Relaxed structures: I4/mmm NbGa3(001) on Fm-3m La(100)

1 cell of NbGa3(001) on 1 of La(100), with [010] along [011]; the film is strained by −1.7% and −1.7% in the plane and +0.9% along its normal. The learned potential PET-MAD placed the film on the substrate, for up to three pairs of terminations. DFT then relaxed up to 6 Å on each side of the interface, with the rest of the substrate held and the rest of the film rigid, and the same atoms of each slab alone.

The interface (9 Ga, 5 La and 3 Nb atoms), relaxed in r2SCAN+rVV10:
17
Lattice="3.7156 0 0 0 3.7156 0 0 0 38.4" pbc="T T F"
La 0.004 3.695 7.152
La 1.865 1.846 9.501
La 0 0 12.218
La 1.835 1.846 14.6
La 3.672 0 17.534
Ga 3.665 1.856 19.994
Ga 1.809 3.713 19.994
Ga 1.804 1.855 22.115
Nb 3.662 3.713 22.186
Ga 3.659 1.854 24.41
Ga 1.801 3.712 24.41
Nb 1.801 1.854 26.567
Ga 3.66 3.711 26.72
Ga 1.802 0 28.856
Ga 3.66 1.855 28.858
Nb 3.662 3.712 30.903
Ga 1.807 1.851 31.279

The strained slab of I4/mmm NbGa3(001) alone (9 Ga and 3 Nb atoms), relaxed in r2SCAN+rVV10:
12
Lattice="3.7156 0 0 0 3.7156 0 0 0 25.6" pbc="T T F"
Ga 3.638 1.855 7.147
Ga 1.781 3.712 7.164
Ga 1.781 1.854 9.274
Nb 3.639 3.712 9.482
Ga 3.638 1.854 11.645
Ga 1.781 3.712 11.645
Nb 1.781 1.854 13.829
Ga 3.639 3.711 13.982
Ga 3.64 1.855 16.119
Ga 1.782 3.715 16.118
Nb 3.642 3.712 18.164
Ga 1.787 1.851 18.54

The interface (9 Ga, 5 La and 3 Nb atoms), relaxed in r2SCAN+rVV10:
17
Lattice="3.7156 0 0 0 3.7156 0 0 0 38.4" pbc="T T F"
La 0.004 3.695 7.186
La 1.865 1.846 9.534
La 0 0 12.252
La 1.856 1.866 14.809
La 3.707 0.013 17.31
Ga 1.845 1.875 19.383
Nb 3.703 0.017 20.08
Ga 1.845 0.018 22.14
Ga 3.703 1.876 22.139
Ga 3.703 0.018 24.347
Nb 1.845 1.876 24.372
Ga 1.844 0.02 26.581
Ga 3.702 1.876 26.582
Nb 3.703 0.017 28.694
Ga 1.846 1.875 28.914
Ga 1.838 0.023 31.099
Ga 3.7 1.883 31.065

The strained slab of I4/mmm NbGa3(001) alone (9 Ga and 3 Nb atoms), relaxed in r2SCAN+rVV10:
12
Lattice="3.7156 0 0 0 3.7156 0 0 0 25.6" pbc="T T F"
Ga 1.837 1.891 6.922
Nb 3.694 0.033 7.444
Ga 1.836 0.033 9.487
Ga 3.694 1.891 9.486
Ga 3.694 0.033 11.694
Nb 1.836 1.891 11.769
Ga 1.835 0.035 13.976
Ga 3.693 1.891 13.977
Nb 3.694 0.032 16.089
Ga 1.837 1.89 16.31
Ga 1.829 0.037 18.494
Ga 3.691 1.898 18.46
